Relaxed structures: C2/c Ta2O5(100) on R3m MoS2(0001)

2 cells of Ta2O5(100) on 6 of MoS2(0001), with [001] along [10-10]; the film is strained by −0.1% and −1.5% in the plane and +0.8% along its normal. The learned potential PET-MAD placed the film on the substrate, for up to three pairs of terminations. DFT then relaxed up to 6 Å on each side of the interface, with the rest of the substrate held and the rest of the film rigid, and the same atoms of each slab alone.

The interface (24 Mo, 60 O, 48 S and 24 Ta atoms), relaxed in r2SCAN+rVV10:
156
Lattice="0 5.5037 0 -9.5327 0 0 0 0 56" pbc="T T F"
S -7.946 0.926 7.068
S -4.768 0.926 7.068
S -1.591 0.926 7.068
S -6.357 3.678 7.068
S -3.18 3.678 7.068
S -0.002 3.678 7.068
Mo -6.358 0.008 8.622
Mo -3.18 0.008 8.622
Mo -0.003 0.008 8.622
Mo -7.946 2.76 8.622
Mo -4.769 2.76 8.622
Mo -1.591 2.76 8.622
S -7.946 0.927 10.176
S -4.768 0.927 10.176
S -1.591 0.927 10.176
S -6.357 3.679 10.176
S -3.179 3.679 10.176
S -0.002 3.679 10.176
S -6.355 0 13.211
S -3.178 0 13.211
S 0 0 13.211
S -7.944 2.752 13.211
S -4.766 2.752 13.211
S -1.589 2.752 13.211
Mo -6.355 1.835 14.765
Mo -3.178 1.835 14.765
Mo 0 1.835 14.765
Mo -7.944 4.586 14.765
Mo -4.766 4.586 14.765
Mo -1.589 4.586 14.765
S -6.355 0 16.32
S -3.178 0 16.32
S 0 0 16.32
S -7.944 2.752 16.32
S -4.766 2.752 16.32
S -1.589 2.752 16.32
S -6.355 1.835 19.414
S -3.178 1.835 19.414
S 0 1.835 19.414
S -7.944 4.586 19.414
S -4.766 4.586 19.414
S -1.589 4.586 19.414
Mo -7.944 0.917 20.968
Mo -4.766 0.917 20.968
Mo -1.589 0.917 20.968
Mo -6.355 3.669 20.968
Mo -3.178 3.669 20.968
Mo 0 3.669 20.968
S -6.355 1.835 22.523
S -3.178 1.835 22.523
S 0 1.835 22.523
S -7.944 4.586 22.523
S -4.766 4.586 22.523
S -1.589 4.586 22.523
S -7.949 0.879 25.585
S -4.767 0.878 25.555
S -1.576 0.871 25.575
S -9.525 3.631 25.587
S -6.364 3.623 25.573
S -3.172 3.63 25.556
Mo -7.94 2.709 27.145
Mo -4.761 2.713 27.11
Mo -1.593 2.707 27.119
Mo -6.347 5.46 27.116
Mo -3.179 5.465 27.111
Mo 0 5.46 27.147
S -7.917 0.866 28.678
S -4.769 0.886 28.656
S -1.606 0.875 28.697
S -6.335 3.628 28.695
S -3.173 3.638 28.654
S -0.022 3.617 28.682
O -8.473 2.32 31.296
O -3.72 2.291 31.265
O -4.128 5.043 31.267
O -8.893 5.073 31.294
Ta -7.628 0.75 32.097
Ta -2.858 0.75 32.078
O -6.105 1.934 32.132
Ta -4.982 3.502 32.087
Ta -0.211 3.503 32.089
O -1.733 4.688 32.117
O -1.345 1.941 32.173
O -6.495 4.692 32.187
O -8.235 0.872 33.879
O -3.464 0.859 33.864
O -9.144 3.625 33.874
O -4.37 3.611 33.87
O -6.012 0 35.204
O -1.248 0 35.205
O -6.593 2.753 35.205
O -1.828 2.751 35.206
Ta -7.512 1.206 35.606
Ta -2.749 1.203 35.596
Ta -5.091 3.956 35.6
Ta -0.327 3.958 35.605
O -9.034 2.176 36.43
O -4.269 2.173 36.428
O -8.338 4.928 36.43
O -3.572 4.927 36.429
O -6.649 1.117 37.534
O -1.883 1.117 37.534
O -5.955 3.87 37.534
O -1.188 3.87 37.534
Ta -5.123 2.096 38.359
Ta -0.357 2.096 38.359
Ta -7.482 4.849 38.361
Ta -2.716 4.849 38.361
O -8.371 3.275 38.746
O -3.605 3.275 38.746
O -8.998 0.526 38.751
O -4.232 0.526 38.751
O -5.81 2.443 40.105
O -1.044 2.443 40.105
O -6.796 5.188 40.108
O -2.029 5.188 40.108
O -8.368 1.606 41.463
O -3.601 1.606 41.463
O -9.004 4.359 41.463
O -4.238 4.359 41.463
Ta -5.12 2.782 41.849
Ta -0.354 2.782 41.849
Ta -7.484 0.029 41.854
Ta -2.718 0.029 41.854
O -5.956 1.013 42.677
O -1.19 1.013 42.677
O -6.65 3.76 42.678
O -1.883 3.76 42.678
O -9.032 2.7 43.784
O -4.266 2.7 43.784
O -8.338 5.453 43.784
O -3.572 5.453 43.784
Ta -5.092 0.912 44.612
Ta -0.326 0.912 44.612
Ta -7.511 3.662 44.611
Ta -2.745 3.662 44.611
O -6.591 2.121 45.014
O -1.825 2.121 45.014
O -6.013 4.873 45.01
O -1.246 4.873 45.01
O -9.143 1.257 46.341
O -4.376 1.257 46.341
O -8.232 4.012 46.338
O -3.466 4.012 46.338
O -6.482 0.172 48.094
O -1.716 0.172 48.094
Ta -4.975 1.368 48.132
Ta -0.209 1.368 48.132
O -6.135 2.921 48.094
O -1.369 2.921 48.094
Ta -7.637 4.121 48.129
Ta -2.871 4.121 48.129
O -8.517 2.604 48.963
O -3.751 2.604 48.963
O -8.864 5.354 48.966
O -4.098 5.354 48.966

The strained slab of C2/c Ta2O5(100) alone (60 O and 24 Ta atoms), relaxed in r2SCAN+rVV10:
84
Lattice="0 5.5037 0 -9.5327 0 0 0 0 32" pbc="T T F"
O -8.507 2.255 7.146
O -3.737 2.255 7.147
O -8.868 5.007 7.146
O -4.104 5.007 7.147
Ta -7.637 0.723 7.978
Ta -2.871 0.724 7.978
O -6.132 1.931 8.039
O -1.365 1.931 8.047
Ta -4.97 3.475 7.979
Ta -0.203 3.475 7.978
O -6.476 4.682 8.048
O -1.709 4.683 8.039
O -8.24 0.842 9.765
O -3.474 0.839 9.765
O -9.132 3.593 9.764
O -4.365 3.591 9.765
O -6.589 2.72 11.1
O -1.823 2.72 11.1
O -6.013 5.472 11.099
O -1.247 5.472 11.1
Ta -7.514 1.173 11.493
Ta -2.747 1.173 11.493
Ta -5.089 3.925 11.494
Ta -0.323 3.925 11.494
O -9.031 2.147 12.324
O -4.265 2.147 12.324
O -8.337 4.9 12.325
O -3.571 4.9 12.325
O -6.647 1.089 13.429
O -1.881 1.089 13.429
O -5.952 3.842 13.428
O -1.186 3.842 13.428
Ta -5.121 2.068 14.253
Ta -0.354 2.068 14.253
Ta -7.48 4.822 14.255
Ta -2.714 4.822 14.255
O -8.996 0.498 14.645
O -4.229 0.498 14.645
O -8.369 3.248 14.64
O -3.603 3.248 14.64
O -5.808 2.415 15.999
O -1.042 2.415 15.999
O -6.793 5.16 16.002
O -2.027 5.16 16.002
O -8.365 1.578 17.358
O -3.599 1.578 17.358
O -9.002 4.331 17.357
O -4.236 4.331 17.357
Ta -7.482 0.001 17.749
Ta -2.716 0.001 17.749
Ta -5.118 2.754 17.743
Ta -0.351 2.754 17.743
O -5.954 0.985 18.572
O -1.187 0.985 18.572
O -6.647 3.732 18.572
O -1.881 3.732 18.572
O -9.03 2.672 19.679
O -4.264 2.672 19.679
O -8.336 5.425 19.678
O -3.569 5.425 19.678
Ta -5.09 0.884 20.506
Ta -0.323 0.884 20.506
Ta -7.509 3.634 20.506
Ta -2.743 3.634 20.506
O -6.589 2.093 20.908
O -1.822 2.093 20.908
O -6.011 4.845 20.905
O -1.244 4.845 20.905
O -9.14 1.229 22.236
O -4.374 1.229 22.236
O -8.23 3.984 22.233
O -3.463 3.984 22.233
O -6.48 0.145 23.989
O -1.713 0.145 23.989
Ta -4.973 1.34 24.026
Ta -0.206 1.34 24.026
O -6.133 2.893 23.989
O -1.366 2.893 23.989
Ta -7.635 4.093 24.024
Ta -2.869 4.093 24.024
O -8.515 2.576 24.858
O -3.749 2.576 24.858
O -8.862 5.326 24.86
O -4.096 5.326 24.86
